Relaxed structures from a DFT study of a Si dangling bond (backed by three Si, a centre of the Pb family) near the interface of Si2N2O on Si(001)

They can include metastable forms and reference structures, such as a clean host or a free molecule. Learned potentials proposed many of the starting structures, and made any amorphous part.

A reaction's end (H10N51O25Si161, net moment 1 μB), relaxed in r2SCAN:
247
Lattice="11.5491 0 0 0 11.5491 0 -0.0578 0.2343 28.0609" pbc="T T T"
O 7.351 7.463 0.108
N 11.324 0.237 0.183
N 3.498 3.339 0.36
Si 9.489 3.919 0.726
Si 6.535 11.49 0.696
Si 1.382 0.334 0.907
Si 5.098 3.704 0.928
Si 5.89 7.63 0.877
Si 1.362 7.769 0.914
Si 9.698 0.104 1.004
Si 10.479 7.812 0.993
Si 2.074 4.029 1.149
Si 1.902 9.81 2.041
Si 5.817 1.821 2.113
Si 9.625 5.878 2.081
Si 5.964 9.646 2.106
Si 5.586 5.712 2.193
Si 9.529 2.075 2.255
Si 9.758 9.677 2.258
Si 1.674 2.093 2.418
Si 1.923 5.988 2.37
Si 7.648 5.825 3.445
Si 3.902 9.766 3.38
Si 3.811 1.932 3.49
Si 7.629 2.004 3.594
Si 11.475 5.786 3.599
Si 7.79 9.626 3.573
Si 0.097 9.755 3.618
Si 11.362 2.054 3.745
Si 3.828 5.939 3.695
Si 7.707 0.045 4.909
Si 3.836 0.057 4.885
Si 3.838 3.895 4.876
Si 7.679 3.953 4.899
Si 7.689 7.713 4.915
Si -0.009 7.776 4.92
Si 3.874 7.909 4.918
Si 11.519 0.087 5.011
Si 11.482 3.96 5.051
Si 1.934 0.089 6.293
Si 5.768 0.078 6.252
Si 9.586 0.062 6.332
Si 1.934 3.913 6.274
Si 5.752 3.955 6.251
Si 9.55 3.952 6.339
Si 1.931 7.801 6.272
Si 5.778 7.817 6.299
Si 9.612 7.765 6.298
Si 1.933 2.013 7.65
Si 5.775 2.025 7.604
Si 1.949 5.847 7.612
Si 5.747 5.86 7.636
Si 1.91 9.716 7.649
Si 9.593 2.011 7.664
Si 9.598 5.858 7.689
Si 5.777 9.741 7.654
Si 9.588 9.692 7.678
Si -0.007 2.021 8.995
Si 3.863 2.043 8.986
Si 7.67 2.026 9.012
Si 0.022 5.825 8.983
Si 3.835 5.84 9.012
Si 7.662 5.855 9.026
Si -0.007 9.713 9.014
Si 3.846 9.738 9.005
Si 7.672 9.741 9.047
Si 0.02 7.749 10.322
Si 3.849 7.785 10.32
Si 0 0.114 10.361
Si 3.854 0.144 10.353
Si 7.675 0.137 10.402
Si 0.012 3.921 10.395
Si 3.836 3.925 10.409
Si 7.678 3.924 10.41
Si 7.662 7.788 10.356
Si 9.63 7.757 11.639
Si 9.63 0.129 11.72
Si 1.935 0.192 11.71
Si 1.943 7.798 11.677
Si 5.739 7.753 11.702
Si 5.741 0.151 11.758
Si 1.917 3.923 11.801
Si 5.75 3.907 11.783
Si 9.629 3.919 11.756
Si 1.925 9.777 12.949
Si 5.711 9.705 12.98
Si 9.638 9.685 12.951
Si 5.775 5.843 13.107
Si 1.97 5.907 13.079
Si 9.6 5.883 13.056
Si 1.916 2.022 13.248
Si 5.734 2.034 13.237
Si 9.672 2.007 13.167
Si 7.678 9.575 14.209
Si -0.002 6.055 14.343
Si 3.791 9.722 14.338
Si 0.019 9.868 14.276
Si 7.744 1.961 14.512
Si 3.881 5.833 14.502
Si 7.704 5.809 14.475
Si 3.813 2.007 14.705
Si -0.008 2.068 14.675
Si 7.662 11.406 15.597
Si 3.795 7.828 15.72
Si 7.61 7.781 15.736
Si -0.001 8.037 15.658
Si 0.104 4.239 15.772
Si 7.841 3.9 15.891
Si 3.813 11.466 15.911
Si 11.453 11.534 15.949
Si 3.861 4.03 16.071
Si 9.566 8.33 16.882
Si 5.856 10.695 16.895
Si 9.789 4.672 17.116
Si 1.87 7.895 17.076
Si 5.664 8.183 17.068
Si 5.933 3.668 17.233
Si 9.367 11.166 17.162
Si 1.88 4.68 17.306
Si 1.845 11.127 17.256
N 1.708 6.325 18.032
N 1.915 9.469 17.991
O 9.277 1.046 18.053
N 9.09 9.665 18.073
H 10.499 2.611 18.173
N 6.089 2.184 18.288
Si 9.793 6.709 18.42
O 5.334 7.253 18.432
O 1.574 3.527 18.491
N 10.369 3.569 18.503
N 1.952 0.677 18.614
N 6.342 4.684 18.649
Si 6.138 0.477 18.733
H 11.263 3.889 18.874
N 8.268 7.205 19.068
H 9.645 3.568 19.25
Si 1.78 2.214 19.429
Si 5.523 5.974 19.433
Si 6.635 3.25 19.525
Si 8.297 8.89 19.486
Si 8.811 1.366 19.563
N 11.032 7.075 19.643
N 4.851 11.195 19.619
Si 3.321 0.336 19.733
Si 1.127 6.582 19.68
Si 1.656 9.468 19.691
N 7.462 0.429 19.923
H 7.94 6.703 19.888
N 3.4 2.043 20.003
N 8.233 2.964 20.008
N 4.128 5.131 20.015
O 6.805 9.379 19.959
O 0.079 9.677 20.041
N 2.108 7.924 20.349
O 10.12 1.126 20.483
N 2.512 10.636 20.625
Si 4.132 3.413 20.697
Si 10.848 8.423 20.735
N 1.334 5.315 20.767
O 6.295 6.473 20.836
Si 5.498 9.997 20.767
N 0.793 2.505 20.914
O 5.726 3.119 20.878
N 9.228 8.804 20.954
Si 2.997 5.474 21.241
N 4.723 8.572 21.444
Si 7.456 0.311 21.648
Si 10.854 2.042 21.614
Si 8.415 3.237 21.737
O 10.033 3.469 21.777
Si 1.332 3.91 21.79
Si 3.071 8.127 21.823
N 3.045 3.882 21.881
N 5.992 11.114 22.025
Si 5.912 7.44 22.115
H 7.695 4.431 22.15
O -0.024 8.204 22.198
Si 2.402 10.777 22.298
N 8.697 10.97 22.368
N 8.015 1.753 22.53
N 3.038 6.576 22.523
Si 8.681 9.284 22.503
O 3.583 11.737 22.746
N 7.166 8.466 22.762
O 1.051 11.424 22.852
N 2.586 9.258 23
Si 5.101 0.318 23.25
N 10.743 1.42 23.237
Si 9.129 0.703 23.442
N 5.146 2.033 23.39
N 0.79 4.258 23.43
H 6.032 2.513 23.48
N 5.374 6.374 23.465
H 6.791 8.786 23.657
Si 11.095 8.075 23.761
Si 0.806 1.079 23.916
O 7.937 6.05 23.864
N 10.522 6.498 23.936
N 9.73 9.124 23.933
N 2.182 2.128 23.968
Si 3.766 5.971 23.998
Si 3.856 2.605 24.32
N 3.478 4.314 24.447
Si 11.307 5.101 24.422
Si 6.517 5.955 24.616
Si 1.871 3.686 24.684
Si 2.191 9.358 24.659
Si 9.2 5.939 24.824
N 5.388 11.353 24.84
N 0.874 8.215 24.857
N 8.509 11.559 24.929
N 9.864 4.348 25.012
H 1.778 10.697 24.952
H 5.222 10.404 25.146
O 6.538 4.453 25.223
Si 9.199 10.029 25.305
N 3.209 6.792 25.409
O 0.561 0.705 25.473
O 6.429 7.102 25.777
O 3.449 9.301 25.752
N 0.681 5.519 25.86
Si 1.513 6.979 25.881
N 4.117 2.076 25.981
Si 5.404 0.971 26.095
O 8.064 9.182 26.118
N 6.851 1.95 26.153
O 8.911 6.68 26.241
N 9.785 1.739 26.327
N 1.619 3.232 26.346
O 10.407 10.488 26.3
Si 8.247 0.981 26.391
Si 9.752 3.434 26.45
Si 10.969 0.478 26.565
Si 6.865 3.619 26.607
Si 7.692 7.694 26.614
Si 3.549 7.944 26.662
Si 2.932 2.434 27.16
Si 0.791 4.419 27.268
N 8.361 3.885 27.365
N 1.989 7.663 27.397
O 5.438 11.656 27.481
O 5.771 4.242 27.578
H 10.015 8.189 27.642
N 10.777 3.995 27.692
O 4.72 8.027 27.734
O 2.403 1.01 27.796
N 8.136 0.292 28.02

A reaction's end (H10N51O25Si161, net moment 1 μB), relaxed in r2SCAN:
247
Lattice="11.5491 0 0 0 11.5491 0 -0.0578 0.2343 28.0609" pbc="T T T"
O 7.373 7.484 0.127
N 11.328 0.254 0.174
N 3.501 3.335 0.367
Si 9.497 3.925 0.721
Si 6.54 11.491 0.67
Si 1.383 0.341 0.891
Si 5.101 3.703 0.926
Si 5.904 7.629 0.882
Si 1.373 7.768 0.925
Si 9.703 0.104 0.986
Si 10.486 7.803 0.998
Si 2.075 4.023 1.146
Si 1.897 9.809 2.042
Si 5.813 1.805 2.101
Si 9.623 5.867 2.086
Si 5.964 9.645 2.098
Si 9.526 2.063 2.247
Si 5.588 5.702 2.194
Si 9.756 9.671 2.244
Si 1.673 2.082 2.414
Si 1.922 5.973 2.376
Si 7.644 5.79 3.45
Si 3.897 9.739 3.375
Si 3.807 1.896 3.48
Si 7.624 1.969 3.586
Si 11.47 5.75 3.598
Si 7.787 9.599 3.565
Si 0.088 9.729 3.613
Si 11.356 2.019 3.738
Si 3.826 5.905 3.696
Si 3.83 3.852 4.867
Si 7.666 3.909 4.896
Si 7.677 7.679 4.906
Si 11.524 7.739 4.907
Si 3.861 7.873 4.911
Si 3.823 11.57 4.88
Si 7.694 11.557 4.904
Si 11.502 0.051 5.008
Si 11.468 3.918 5.046
Si 5.737 3.895 6.247
Si 5.752 11.571 6.248
Si 1.92 3.849 6.262
Si 9.534 3.895 6.335
Si 1.913 7.742 6.257
Si 9.596 7.71 6.29
Si 5.763 7.763 6.29
Si 1.916 11.581 6.285
Si 9.57 11.558 6.331
Si 1.909 1.949 7.644
Si 5.75 1.963 7.604
Si 1.925 5.779 7.595
Si 5.725 5.799 7.628
Si 1.88 9.649 7.635
Si 9.569 1.952 7.665
Si 9.576 5.798 7.683
Si 9.563 9.632 7.675
Si 5.753 9.679 7.65
Si 11.518 1.943 8.992
Si 3.833 1.954 8.985
Si 7.643 1.951 9.01
Si 0.001 5.744 8.971
Si 3.806 5.754 8.995
Si 7.638 5.781 9.019
Si 3.81 9.642 8.987
Si 11.516 9.633 9.007
Si 7.645 9.665 9.044
Si -0.007 7.662 10.309
Si 3.803 7.687 10.307
Si 3.81 11.583 10.335
Si -0.018 3.841 10.39
Si 3.799 3.838 10.396
Si 7.644 3.847 10.403
Si 7.628 7.707 10.35
Si 7.641 11.605 10.399
Si 11.515 11.577 10.353
Si 9.602 7.658 11.621
Si 5.691 7.643 11.683
Si 1.905 7.694 11.681
Si 1.898 11.622 11.707
Si 5.691 11.568 11.739
Si 9.597 11.577 11.717
Si 1.883 3.828 11.804
Si 5.709 3.804 11.771
Si 9.596 3.825 11.751
Si 9.607 9.574 12.941
Si 9.553 5.788 13.048
Si 5.671 9.574 12.977
Si 1.885 9.662 12.963
Si 5.714 5.737 13.094
Si 1.914 5.806 13.097
Si 1.887 1.908 13.23
Si 5.659 1.9 13.191
Si 9.633 1.906 13.159
Si 7.647 9.376 14.183
Si 3.758 9.647 14.345
Si -0.027 9.724 14.291
Si 7.658 1.748 14.429
Si 7.642 5.665 14.442
Si 11.484 5.928 14.362
Si 3.829 5.765 14.509
Si -0.029 1.93 14.649
Si 3.767 1.934 14.7
Si 7.653 11.204 15.539
Si 3.761 7.766 15.736
Si 11.498 7.896 15.693
Si 7.651 3.679 15.757
Si 0.033 4.093 15.773
Si 7.571 7.604 15.759
Si 3.811 11.402 15.911
Si 11.437 11.4 15.942
Si 3.759 3.975 16.083
Si 5.866 10.677 16.919
Si 9.613 4.006 16.968
Si 9.534 7.959 16.968
Si 1.837 7.855 17.1
Si 5.638 8.167 17.073
Si 9.348 10.917 17.122
Si 5.834 3.658 17.238
Si 1.843 11.095 17.261
Si 1.765 4.647 17.355
H 10.851 2.27 17.918
O 9.147 0.718 17.981
N 1.91 9.441 17.991
N 9.119 9.411 18.027
N 1.648 6.306 18.066
N 6.07 2.222 18.276
N 10.129 2.861 18.327
O 1.468 3.505 18.519
O 5.309 7.306 18.467
N 1.963 0.67 18.601
N 6.264 4.716 18.595
Si 6.227 0.532 18.737
Si 9.796 6.586 18.791
H 10.601 3.459 19.007
H 9.86 5.133 19.023
Si 8.964 1.634 19.339
N 8.257 7.159 19.278
Si 1.749 2.205 19.449
Si 5.479 5.995 19.428
Si 6.625 3.304 19.522
Si 8.322 8.864 19.526
N 4.907 11.246 19.587
Si 3.37 0.372 19.706
Si 1.136 6.632 19.737
N 11.097 7.243 19.741
Si 1.709 9.507 19.703
N 7.546 0.634 19.866
O 6.855 9.45 19.944
N 3.389 2.078 19.973
N 8.21 3.127 20.001
N 4.073 5.168 19.991
H 7.883 6.721 20.115
O 0.156 9.818 20.084
O 10.119 1.204 20.432
N 2.151 7.963 20.367
N 2.599 10.662 20.621
Si 4.105 3.454 20.671
N 1.317 5.359 20.811
Si 10.91 8.59 20.789
Si 5.548 10.068 20.762
N 0.813 2.51 20.946
O 5.692 3.189 20.863
O 6.227 6.472 20.856
N 9.278 8.916 20.968
Si 2.987 5.507 21.26
N 4.764 8.642 21.449
Si 7.543 0.431 21.557
Si 10.841 2.078 21.589
Si 8.444 3.333 21.695
O 10.073 3.531 21.765
Si 1.327 3.933 21.798
Si 3.118 8.177 21.833
N 3.042 3.91 21.884
N 6.07 11.21 21.971
Si 5.919 7.485 22.121
H 7.742 4.507 22.194
O 0.025 8.355 22.252
Si 2.466 10.821 22.296
N 8.718 11.047 22.361
N 8.059 1.843 22.51
N 3.075 6.62 22.528
Si 8.691 9.368 22.506
O 3.648 0.234 22.734
N 7.194 8.505 22.745
O 1.104 11.459 22.838
N 2.64 9.305 23.017
Si 5.177 0.376 23.212
N 10.764 1.453 23.219
Si 9.134 0.775 23.43
N 5.192 2.086 23.399
H 6.062 2.601 23.42
N 0.808 4.295 23.45
N 5.393 6.434 23.49
H 6.835 8.787 23.66
Si 11.11 8.151 23.79
Si 0.821 1.113 23.89
O 7.956 6.118 23.881
N 10.555 6.56 23.94
N 2.207 2.156 23.965
Si 3.787 6.008 24.006
N 9.722 9.175 23.95
Si 3.884 2.637 24.306
Si 11.329 5.153 24.431
N 3.502 4.347 24.45
Si 6.538 6.006 24.631
Si 1.896 3.706 24.673
Si 2.226 9.411 24.67
Si 9.226 6.003 24.826
N 5.434 11.39 24.808
N 0.894 8.282 24.886
N 8.518 11.614 24.926
N 9.88 4.408 25.017
H 1.836 10.759 24.96
H 5.27 10.436 25.1
O 6.559 4.502 25.233
Si 9.192 10.083 25.309
N 3.216 6.825 25.418
O 0.562 0.741 25.452
O 6.446 7.142 25.801
O 3.473 9.334 25.779
N 0.677 5.576 25.886
Si 1.521 7.026 25.892
N 4.126 2.092 25.973
Si 5.421 0.994 26.072
O 8.066 9.237 26.143
N 6.858 1.987 26.165
O 8.937 6.739 26.247
N 9.794 1.783 26.334
N 1.633 3.269 26.339
O 10.405 10.529 26.306
Si 8.257 1.022 26.385
Si 9.762 3.48 26.442
Si 10.976 0.516 26.548
Si 6.874 3.654 26.606
Si 7.711 7.741 26.627
Si 3.565 7.969 26.671
Si 2.937 2.446 27.145
Si 0.801 4.451 27.263
N 8.37 3.923 27.366
N 2.006 7.687 27.415
O 5.449 11.664 27.455
O 5.775 4.261 27.585
H 10.04 8.181 27.644
N 10.789 4.02 27.696
O 4.732 8.025 27.75
O 2.401 1.024 27.782
N 8.142 0.307 28.01

A reaction's end (H10N51O25Si161, net moment 1 μB), relaxed in r2SCAN:
247
Lattice="11.5491 0 0 0 11.5491 0 -0.0578 0.2343 28.0609" pbc="T T T"
O 7.352 7.463 0.108
N 11.324 0.236 0.183
N 3.498 3.338 0.36
Si 9.489 3.918 0.725
Si 6.536 11.489 0.696
Si 1.382 0.333 0.907
Si 5.099 3.704 0.927
Si 5.89 7.629 0.877
Si 1.362 7.768 0.913
Si 9.699 0.103 1.004
Si 10.479 7.812 0.993
Si 2.075 4.028 1.148
Si 1.902 9.809 2.041
Si 5.817 1.82 2.112
Si 9.625 5.877 2.08
Si 5.964 9.645 2.106
Si 5.587 5.711 2.193
Si 9.529 2.074 2.255
Si 9.758 9.676 2.257
Si 1.674 2.092 2.418
Si 1.923 5.987 2.37
Si 7.648 5.824 3.445
Si 3.902 9.765 3.379
Si 3.811 1.931 3.49
Si 7.629 2.003 3.594
Si 11.475 5.785 3.599
Si 7.79 9.625 3.573
Si 0.097 9.754 3.618
Si 11.363 2.053 3.745
Si 3.828 5.938 3.694
Si 7.707 0.044 4.908
Si 3.837 0.056 4.884
Si 3.838 3.894 4.875
Si 7.679 3.952 4.898
Si 7.689 7.712 4.915
Si -0.009 7.775 4.92
Si 3.874 7.908 4.917
Si 11.519 0.086 5.011
Si 11.483 3.959 5.05
Si 1.934 0.088 6.293
Si 5.768 0.077 6.251
Si 9.586 0.061 6.332
Si 1.934 3.912 6.274
Si 5.752 3.954 6.25
Si 9.55 3.951 6.338
Si 1.932 7.8 6.271
Si 5.778 7.816 6.299
Si 9.612 7.764 6.297
Si 1.933 2.012 7.649
Si 5.775 2.024 7.604
Si 1.949 5.846 7.612
Si 5.747 5.859 7.636
Si 1.91 9.716 7.648
Si 9.593 2.01 7.663
Si 9.598 5.857 7.688
Si 5.777 9.74 7.654
Si 9.588 9.691 7.678
Si -0.007 2.02 8.995
Si 3.863 2.042 8.986
Si 7.67 2.025 9.011
Si 0.022 5.824 8.983
Si 3.835 5.84 9.011
Si 7.662 5.854 9.025
Si -0.007 9.712 9.013
Si 3.846 9.737 9.004
Si 7.672 9.74 9.047
Si 0.02 7.748 10.321
Si 3.849 7.784 10.32
Si 0 0.113 10.36
Si 3.854 0.143 10.352
Si 7.676 0.136 10.401
Si 0.012 3.921 10.394
Si 3.836 3.924 10.408
Si 7.678 3.923 10.409
Si 7.662 7.787 10.355
Si 9.63 7.756 11.638
Si 9.63 0.128 11.719
Si 1.936 0.191 11.709
Si 1.944 7.797 11.676
Si 5.739 7.752 11.702
Si 5.742 0.15 11.758
Si 1.917 3.923 11.8
Si 5.75 3.906 11.782
Si 9.629 3.918 11.755
Si 1.926 9.776 12.947
Si 5.711 9.704 12.98
Si 9.638 9.684 12.95
Si 5.775 5.843 13.106
Si 1.97 5.906 13.078
Si 9.6 5.882 13.056
Si 1.916 2.021 13.247
Si 5.734 2.033 13.236
Si 9.673 2.006 13.166
Si 7.678 9.574 14.209
Si -0.002 6.054 14.343
Si 3.791 9.721 14.337
Si 0.019 9.867 14.275
Si 7.744 1.961 14.511
Si 3.881 5.832 14.501
Si 7.705 5.808 14.475
Si 3.813 2.006 14.704
Si -0.008 2.067 14.674
Si 7.662 11.406 15.596
Si 3.795 7.827 15.719
Si 7.611 7.78 15.735
Si -0.001 8.036 15.657
Si 0.104 4.238 15.771
Si 7.842 3.899 15.89
Si 3.813 11.465 15.91
Si 11.453 11.533 15.947
Si 3.861 4.03 16.07
Si 9.567 8.331 16.881
Si 5.856 10.695 16.893
Si 9.79 4.672 17.116
Si 1.87 7.894 17.075
Si 5.664 8.182 17.067
Si 5.933 3.667 17.232
Si 9.368 11.166 17.161
Si 1.879 4.679 17.305
Si 1.845 11.126 17.255
N 1.708 6.324 18.031
N 1.915 9.468 17.99
O 9.278 1.047 18.052
N 9.09 9.665 18.072
H 10.502 2.615 18.18
N 6.089 2.183 18.286
Si 9.793 6.71 18.418
O 5.335 7.252 18.431
O 1.572 3.526 18.49
N 10.367 3.573 18.509
N 1.951 0.676 18.613
N 6.342 4.683 18.648
Si 6.138 0.476 18.733
H 11.257 3.896 18.885
N 8.268 7.205 19.066
H 9.637 3.572 19.251
Si 1.779 2.213 19.428
Si 5.523 5.973 19.432
Si 6.634 3.249 19.524
Si 8.297 8.89 19.485
Si 8.812 1.365 19.562
N 11.032 7.074 19.642
N 4.851 11.195 19.618
Si 3.321 0.336 19.732
Si 1.127 6.581 19.679
Si 1.656 9.468 19.69
N 7.462 0.428 19.922
H 7.94 6.703 19.887
N 3.399 2.042 20.002
N 8.233 2.963 20.007
N 4.128 5.13 20.014
O 6.806 9.379 19.959
O 0.079 9.676 20.04
N 2.108 7.924 20.348
O 10.12 1.125 20.483
N 2.512 10.636 20.624
Si 4.132 3.412 20.696
Si 10.849 8.422 20.734
N 1.333 5.315 20.766
O 6.295 6.472 20.836
Si 5.498 9.997 20.767
N 0.792 2.505 20.914
O 5.725 3.118 20.877
N 9.228 8.803 20.953
Si 2.997 5.474 21.241
N 4.723 8.571 21.443
Si 7.457 0.31 21.647
Si 10.854 2.041 21.614
Si 8.414 3.236 21.736
O 10.032 3.468 21.777
Si 1.332 3.91 21.789
Si 3.071 8.127 21.822
N 3.045 3.881 21.88
N 5.992 11.114 22.024
H 7.694 4.43 22.149
Si 5.912 7.44 22.115
O -0.024 8.202 22.198
Si 2.402 10.776 22.297
N 8.697 10.969 22.367
N 8.015 1.752 22.529
N 3.039 6.575 22.523
Si 8.681 9.283 22.502
O 3.583 11.736 22.745
N 7.166 8.466 22.761
O 1.052 11.423 22.851
N 2.587 9.257 22.999
Si 5.101 0.318 23.249
N 10.743 1.419 23.237
Si 9.129 0.702 23.442
N 5.147 2.033 23.39
N 0.791 4.257 23.43
H 6.032 2.513 23.481
N 5.374 6.373 23.464
H 6.792 8.785 23.656
Si 11.095 8.074 23.76
Si 0.807 1.079 23.916
O 7.937 6.05 23.864
N 10.522 6.497 23.936
N 9.731 9.123 23.933
N 2.182 2.128 23.968
Si 3.766 5.97 23.997
Si 3.856 2.604 24.32
N 3.479 4.314 24.447
Si 11.307 5.1 24.422
Si 6.517 5.955 24.616
Si 1.871 3.685 24.684
Si 2.191 9.357 24.659
Si 9.2 5.938 24.824
N 5.389 11.352 24.839
N 0.875 8.215 24.857
N 8.509 11.558 24.929
N 9.864 4.347 25.012
H 1.779 10.697 24.952
H 5.221 10.403 25.146
O 6.539 4.453 25.223
Si 9.199 10.028 25.304
N 3.21 6.791 25.409
O 0.561 0.704 25.472
O 6.429 7.101 25.777
O 3.45 9.3 25.751
N 0.681 5.519 25.86
Si 1.513 6.978 25.881
N 4.117 2.075 25.981
Si 5.405 0.97 26.095
O 8.065 9.181 26.117
N 6.851 1.95 26.152
O 8.911 6.678 26.241
N 9.786 1.738 26.326
N 1.62 3.232 26.346
O 10.408 10.487 26.299
Si 8.248 0.981 26.391
Si 9.753 3.433 26.449
Si 10.969 0.477 26.564
Si 6.865 3.619 26.606
Si 7.692 7.693 26.613
Si 3.549 7.944 26.661
Si 2.932 2.433 27.16
Si 0.791 4.418 27.268
N 8.361 3.884 27.364
N 1.989 7.662 27.396
O 5.439 11.655 27.48
O 5.771 4.241 27.577
H 10.016 8.188 27.641
N 10.778 3.993 27.692
O 4.72 8.026 27.734
O 2.404 1.01 27.796
N 8.137 0.291 28.019
